Relaxed structures: Rh(111) on InTaO4(010) (wolframite structure)

The metal film is strained to fit the substrate, and the learned potential PET-MAD placed it. DFT then relaxed the substrate's upper half and the film's two nearest planes, with the rest of the film rigid.

The substrate's slab alone (12 In, 48 O and 12 Ta atoms), relaxed in r2SCAN+rVV10:
72
Lattice="-5.0454 -4.8298 0 5.3738 -9.6596 0 0 0 30.0657" pbc="T T F"
O -0.061 -10.913 5.501
O -2.074 -8.403 5.5
O 3.08 -8.403 5.5
O -0.171 -6.083 5.501
O -2.184 -3.574 5.5
O -0.28 -1.253 5.501
In 1.51 -9.658 6.025
In -3.754 -4.828 6.025
In 1.401 -4.828 6.025
Ta -1.013 -12.073 6.626
Ta -1.123 -7.243 6.626
Ta -1.232 -2.413 6.626
O 0.571 -13.135 7.151
O 2.557 -11.011 7.151
O 0.461 -8.306 7.151
O -2.707 -6.182 7.151
O 2.448 -6.182 7.151
O 0.352 -3.476 7.151
O -0.057 -11.031 8.292
O -2.081 -8.287 8.291
O 3.074 -8.287 8.291
O -0.166 -6.201 8.292
O -2.19 -3.458 8.291
O -0.276 -1.371 8.292
Ta 1.563 -12.075 8.741
Ta 1.454 -7.245 8.741
Ta 1.344 -2.415 8.741
In -1.07 -9.66 9.555
In 4.085 -9.66 9.555
In -1.179 -4.83 9.555
O 0.811 -13.327 9.925
O 2.313 -10.822 9.925
O 0.702 -8.497 9.925
O -2.951 -5.992 9.925
O 2.204 -5.992 9.925
O 0.592 -3.668 9.925
O -0.263 -10.824 11.269
O -1.877 -8.496 11.269
O 3.278 -8.496 11.269
O -0.372 -5.994 11.269
O -1.986 -3.667 11.269
O -0.482 -1.164 11.269
In 1.508 -9.66 11.653
In -3.757 -4.83 11.653
In 1.398 -4.83 11.653
Ta -1.124 -7.245 12.454
Ta 4.03 -7.245 12.454
Ta -1.234 -2.415 12.454
O 0.602 -13.118 12.91
O 2.523 -11.032 12.911
O 0.493 -8.288 12.91
O -2.742 -6.202 12.911
O 2.413 -6.202 12.911
O 0.383 -3.458 12.91
O -0.02 -11.012 14.045
O -2.119 -8.308 14.045
O 3.036 -8.308 14.045
O -0.129 -6.182 14.045
O -2.229 -3.479 14.045
O -0.239 -1.352 14.045
Ta 1.562 -12.075 14.574
Ta 1.453 -7.245 14.574
Ta 1.344 -2.416 14.574
In -1.07 -9.66 15.172
In 4.085 -9.66 15.172
In -1.179 -4.83 15.172
O 0.61 -13.234 15.699
O 2.515 -10.916 15.699
O 0.501 -8.405 15.699
O -2.749 -6.086 15.699
O 2.406 -6.086 15.699
O 0.391 -3.575 15.699

The strained film alone (52 Rh atoms), relaxed in r2SCAN+rVV10:
52
Lattice="-5.0454 -4.8298 0 5.3738 -9.6596 0 0 0 30.0657" pbc="T T F"
Rh 0.161 -11.353 17.925
Rh 2.515 -10.239 17.925
Rh -1.855 -9.867 17.925
Rh 4.869 -9.124 17.925
Rh 0.499 -8.753 17.925
Rh 2.853 -7.638 17.925
Rh -1.518 -7.267 17.925
Rh 0.836 -6.152 17.925
Rh -3.534 -5.78 17.925
Rh -1.18 -4.666 17.925
Rh 1.174 -3.551 17.925
Rh -3.196 -3.18 17.925
Rh -0.842 -2.065 17.925
Rh 0.693 -12.742 20.15
Rh 3.047 -11.627 20.15
Rh -1.324 -11.256 20.15
Rh 1.03 -10.141 20.15
Rh 3.384 -9.027 20.15
Rh -0.986 -8.655 20.15
Rh 1.368 -7.541 20.15
Rh -3.002 -7.169 20.15
Rh -0.649 -6.055 20.15
Rh 1.705 -4.94 20.15
Rh -2.665 -4.569 20.15
Rh -0.311 -3.454 20.15
Rh 0.027 -0.853 20.15
Rh 1.566 -11.524 22.36
Rh 3.92 -10.41 22.36
Rh -0.45 -10.038 22.36
Rh 1.903 -8.924 22.36
Rh -2.467 -8.552 22.36
Rh 4.257 -7.809 22.36
Rh -0.113 -7.438 22.36
Rh 2.241 -6.323 22.36
Rh -2.129 -5.952 22.36
Rh 0.225 -4.837 22.36
Rh -4.145 -4.465 22.36
Rh -1.792 -3.351 22.36
Rh 0.562 -2.236 22.36
Rh 0.109 -11.401 24.547
Rh 2.463 -10.286 24.547
Rh -1.907 -9.915 24.547
Rh 4.817 -9.171 24.547
Rh 0.447 -8.8 24.547
Rh 2.801 -7.685 24.547
Rh -1.57 -7.314 24.547
Rh 0.784 -6.199 24.547
Rh -3.586 -5.828 24.547
Rh -1.232 -4.713 24.547
Rh 1.122 -3.599 24.547
Rh -3.248 -3.227 24.547
Rh -0.894 -2.113 24.547
